Relaxed structures: Pm-3m TmTl(100) on P63/mmc PtSn(10-10)

6 cells of TmTl(100) on 4 of PtSn(10-10), with [011] along [0001]; the film is strained by +5.0% and +4.3% in the plane and −7.4% along its normal. The learned potential PET-MAD placed the film on the substrate, for up to three pairs of terminations. DFT then relaxed up to 6 Å on each side of the interface, with the rest of the substrate held and the rest of the film rigid, and the same atoms of each slab alone.

The interface (32 Pt, 32 Sn, 24 Tl and 24 Tm atoms), relaxed in r2SCAN+rVV10:
112
Lattice="0 5.4663 0 -16.5122 0 0 0 0 40.32" pbc="T T F"
Sn -12.386 1.37 6.762
Sn -8.258 1.37 6.762
Sn -4.129 1.37 6.762
Sn -0.001 1.37 6.762
Pt -14.452 2.757 7.818
Pt -10.324 2.757 7.818
Pt -6.196 2.757 7.818
Pt -2.068 2.757 7.818
Pt -14.452 5.452 7.822
Pt -10.324 5.452 7.822
Pt -6.196 5.452 7.822
Pt -2.068 5.452 7.822
Sn -12.385 4.101 8.956
Sn -8.257 4.101 8.956
Sn -4.129 4.101 8.956
Sn -0.001 4.101 8.956
Sn -14.446 1.369 10.154
Sn -10.318 1.369 10.154
Sn -6.19 1.369 10.154
Sn -2.062 1.369 10.154
Pt -12.385 2.734 11.335
Pt -8.257 2.734 11.335
Pt -4.129 2.734 11.335
Pt -0.001 2.734 11.335
Pt -12.386 5.465 11.333
Pt -8.258 5.465 11.333
Pt -4.13 5.465 11.333
Pt -0.002 5.465 11.333
Sn -14.448 4.1 12.509
Sn -10.32 4.1 12.509
Sn -6.192 4.1 12.509
Sn -2.064 4.1 12.509
Sn -12.384 1.367 13.7
Sn -8.256 1.367 13.7
Sn -4.128 1.367 13.7
Sn 0 1.367 13.7
Pt -10.319 2.757 14.842
Pt -14.492 5.452 14.845
Pt -6.149 5.453 14.847
Pt -10.32 0.018 14.858
Pt -14.449 2.731 14.905
Pt -6.191 2.732 14.906
Pt -2.064 5.444 14.919
Pt -2.064 2.721 14.951
Sn -12.391 4.093 16.062
Sn -8.249 4.096 16.067
Sn -16.509 4.077 16.201
Sn -4.131 4.078 16.201
Sn -14.533 1.323 17.204
Sn -6.106 1.325 17.204
Sn -10.317 1.465 17.163
Sn -2.061 1.323 17.316
Pt -12.411 0.17 18.277
Pt -8.227 0.172 18.288
Pt -16.371 2.577 18.734
Pt -4.264 2.579 18.733
Pt -16.496 5.383 18.693
Pt -4.135 5.385 18.693
Pt -11.809 2.81 18.993
Pt -8.812 2.818 18.977
Sn -14.14 3.978 19.355
Sn -6.489 3.986 19.36
Sn -2.06 3.906 19.463
Sn -10.323 5.091 19.801
Tm -13.867 1.252 20.509
Tm -6.737 1.259 20.5
Tm -2.058 1.181 20.6
Tm -10.297 2.519 21.256
Tm -16.235 3.937 21.389
Tm -4.392 3.94 21.392
Tl -13.108 3.521 22.788
Tl -7.51 3.514 22.793
Tl -10.32 0.027 22.865
Tl -15.904 1.048 22.982
Tl -4.723 1.049 22.986
Tl -2.057 3.465 23.238
Tm -13.023 0.761 24.462
Tm -7.612 0.755 24.46
Tm -2.057 0.704 24.624
Tm -10.316 3.221 24.753
Tm -15.735 3.59 24.776
Tm -4.891 3.592 24.778
Tl -15.818 0.748 26.44
Tl -10.314 0.748 26.44
Tl -4.81 0.748 26.44
Tl -13.066 3.481 26.44
Tl -7.562 3.481 26.44
Tl -2.058 3.481 26.44
Tm -13.066 0.748 28.156
Tm -7.562 0.748 28.156
Tm -2.058 0.748 28.156
Tm -15.818 3.481 28.156
Tm -10.314 3.481 28.156
Tm -4.81 3.481 28.156
Tl -15.815 0.747 29.991
Tl -10.311 0.747 29.991
Tl -4.807 0.747 29.991
Tl -13.063 3.481 29.991
Tl -7.559 3.481 29.991
Tl -2.055 3.481 29.991
Tm -13.067 0.744 31.777
Tm -7.563 0.744 31.777
Tm -2.059 0.744 31.777
Tm -15.819 3.477 31.777
Tm -10.315 3.477 31.777
Tm -4.811 3.477 31.777
Tl -15.817 0.74 33.395
Tl -10.313 0.74 33.395
Tl -4.809 0.74 33.395
Tl -13.065 3.473 33.395
Tl -7.561 3.473 33.395
Tl -2.057 3.473 33.395

The strained slab of Pm-3m TmTl(100) alone (24 Tl and 24 Tm atoms), relaxed in r2SCAN+rVV10:
48
Lattice="0 5.4663 0 -16.5122 0 0 0 0 25.6" pbc="T T F"
Tm -13.063 0.721 6.888
Tm -7.556 0.715 6.888
Tm -2.053 0.718 6.889
Tm -10.307 3.449 6.888
Tm -15.818 3.453 6.889
Tm -4.802 3.453 6.888
Tl -15.813 0.72 8.349
Tl -10.309 0.716 8.346
Tl -4.805 0.719 8.348
Tl -7.556 3.448 8.346
Tl -13.061 3.454 8.343
Tl -2.053 3.451 8.353
Tm -13.059 0.72 10.24
Tm -7.558 0.717 10.24
Tm -2.053 0.718 10.241
Tm -15.809 3.453 10.241
Tm -10.309 3.45 10.24
Tm -4.807 3.452 10.241
Tl -15.812 0.719 11.938
Tl -10.308 0.719 11.938
Tl -4.804 0.719 11.938
Tl -13.06 3.452 11.938
Tl -7.556 3.452 11.938
Tl -2.052 3.452 11.938
Tm -13.06 0.719 13.654
Tm -7.556 0.719 13.654
Tm -2.052 0.719 13.654
Tm -15.812 3.452 13.654
Tm -10.308 3.452 13.654
Tm -4.804 3.452 13.654
Tl -15.809 0.719 15.489
Tl -10.305 0.719 15.489
Tl -4.801 0.719 15.489
Tl -13.057 3.452 15.489
Tl -7.553 3.452 15.489
Tl -2.049 3.452 15.489
Tm -13.062 0.715 17.276
Tm -7.557 0.715 17.276
Tm -2.053 0.715 17.276
Tm -15.814 3.448 17.276
Tm -10.309 3.448 17.276
Tm -4.805 3.448 17.276
Tl -15.811 0.711 18.893
Tl -10.307 0.711 18.893
Tl -4.803 0.711 18.893
Tl -13.059 3.444 18.893
Tl -7.555 3.444 18.893
Tl -2.051 3.444 18.893

The interface (32 Pt, 32 Sn, 24 Tl and 24 Tm atoms), relaxed in r2SCAN+rVV10:
112
Lattice="0 5.4663 0 -16.5122 0 0 0 0 40.32" pbc="T T F"
Sn -12.386 1.37 6.652
Sn -8.258 1.37 6.652
Sn -4.129 1.37 6.652
Sn -0.001 1.37 6.652
Pt -14.452 2.757 7.708
Pt -10.324 2.757 7.708
Pt -6.196 2.757 7.708
Pt -2.068 2.757 7.708
Pt -14.452 5.452 7.712
Pt -10.324 5.452 7.712
Pt -6.196 5.452 7.712
Pt -2.068 5.452 7.712
Sn -12.385 4.101 8.846
Sn -8.257 4.101 8.846
Sn -4.129 4.101 8.846
Sn -0.001 4.101 8.846
Sn -14.446 1.369 10.044
Sn -10.318 1.369 10.044
Sn -6.19 1.369 10.044
Sn -2.062 1.369 10.044
Pt -12.385 2.734 11.225
Pt -8.257 2.734 11.225
Pt -4.129 2.734 11.225
Pt -0.001 2.734 11.225
Pt -12.386 5.465 11.223
Pt -8.258 5.465 11.223
Pt -4.13 5.465 11.223
Pt -0.002 5.465 11.223
Sn -14.448 4.1 12.399
Sn -10.32 4.1 12.399
Sn -6.192 4.1 12.399
Sn -2.064 4.1 12.399
Sn -12.384 1.367 13.59
Sn -8.256 1.367 13.59
Sn -4.128 1.367 13.59
Sn 0 1.367 13.59
Pt -14.455 0.001 14.771
Pt -10.319 0.008 14.769
Pt -6.186 0.002 14.77
Pt -14.44 2.729 14.774
Pt -10.32 2.735 14.803
Pt -6.201 2.729 14.774
Pt -2.063 2.723 14.766
Pt -2.064 5.462 14.801
Sn -16.507 4.051 15.947
Sn -4.133 4.051 15.943
Sn -12.39 4.147 15.952
Sn -8.251 4.148 15.954
Sn -10.319 1.307 17.198
Sn -14.452 1.362 17.153
Sn -6.189 1.361 17.153
Sn -2.061 1.416 17.198
Pt -12.408 2.745 18.226
Pt -8.23 2.747 18.228
Pt -16.492 5.438 18.229
Pt -4.145 5.439 18.226
Pt -12.447 0.011 18.38
Pt -8.194 0.013 18.385
Pt -16.463 2.713 18.369
Pt -4.176 2.714 18.363
Sn -10.321 4.013 19.323
Sn -2.064 4.199 19.369
Sn -14.45 4.074 19.701
Sn -6.184 4.076 19.697
Tl -16.15 0.945 20.776
Tl -4.489 0.959 20.767
Tl -12.626 1.812 20.812
Tl -8.013 1.825 20.819
Tl -2.053 2.73 21.791
Tl -10.309 5.33 21.816
Tm -7.314 5.218 22.833
Tm -13.288 5.239 22.862
Tm -15.636 2.809 22.984
Tm -4.967 2.784 23.011
Tm -2.054 0.029 23.068
Tm -10.312 2.582 23.106
Tl -15.828 0.002 24.742
Tl -13.039 2.618 24.745
Tl -7.579 2.612 24.741
Tl -4.789 5.458 24.744
Tl -2.044 2.749 24.902
Tl -10.3 5.341 24.9
Tm -15.808 2.677 26.534
Tm -10.304 2.677 26.534
Tm -4.8 2.677 26.534
Tm -13.056 5.41 26.534
Tm -7.552 5.41 26.534
Tm -2.048 5.41 26.534
Tl -13.056 2.677 28.249
Tl -7.552 2.677 28.249
Tl -2.048 2.677 28.249
Tl -15.808 5.41 28.249
Tl -10.304 5.41 28.249
Tl -4.8 5.41 28.249
Tm -15.81 2.676 30.03
Tm -10.305 2.676 30.03
Tm -4.801 2.676 30.03
Tm -13.057 5.409 30.03
Tm -7.553 5.409 30.03
Tm -2.049 5.409 30.03
Tl -13.059 2.674 31.928
Tl -7.555 2.674 31.928
Tl -2.051 2.674 31.928
Tl -15.811 5.407 31.928
Tl -10.307 5.407 31.928
Tl -4.803 5.407 31.928
Tm -15.818 2.669 33.473
Tm -10.314 2.669 33.473
Tm -4.81 2.669 33.473
Tm -13.066 5.402 33.473
Tm -7.562 5.402 33.473
Tm -2.058 5.402 33.473

The strained slab of Pm-3m TmTl(100) alone (24 Tl and 24 Tm atoms), relaxed in r2SCAN+rVV10:
48
Lattice="0 5.4663 0 -16.5122 0 0 0 0 25.6" pbc="T T F"
Tl -13.049 2.656 6.78
Tl -7.545 2.656 6.78
Tl -2.041 2.656 6.78
Tl -15.801 5.389 6.78
Tl -10.297 5.389 6.78
Tl -4.793 5.389 6.78
Tm -15.802 2.657 8.372
Tm -10.297 2.657 8.372
Tm -4.793 2.657 8.372
Tm -13.05 5.39 8.372
Tm -7.545 5.39 8.372
Tm -2.041 5.39 8.372
Tl -13.048 2.658 10.165
Tl -7.544 2.658 10.165
Tl -2.04 2.658 10.165
Tl -15.8 5.391 10.165
Tl -10.296 5.391 10.165
Tl -4.792 5.391 10.165
Tm -15.8 2.659 11.95
Tm -10.296 2.659 11.95
Tm -4.792 2.659 11.95
Tm -13.048 5.393 11.95
Tm -7.544 5.393 11.95
Tm -2.04 5.393 11.95
Tl -13.048 2.659 13.666
Tl -7.544 2.659 13.666
Tl -2.04 2.659 13.666
Tl -15.8 5.393 13.666
Tl -10.296 5.393 13.666
Tl -4.792 5.393 13.666
Tm -15.801 2.658 15.447
Tm -10.297 2.658 15.447
Tm -4.793 2.658 15.447
Tm -13.049 5.391 15.447
Tm -7.545 5.391 15.447
Tm -2.041 5.391 15.447
Tl -13.051 2.656 17.345
Tl -7.547 2.656 17.345
Tl -2.043 2.656 17.345
Tl -15.803 5.389 17.345
Tl -10.299 5.389 17.345
Tl -4.795 5.389 17.345
Tm -15.81 2.651 18.889
Tm -10.306 2.651 18.889
Tm -4.801 2.651 18.889
Tm -13.058 5.384 18.889
Tm -7.553 5.384 18.889
Tm -2.049 5.384 18.889
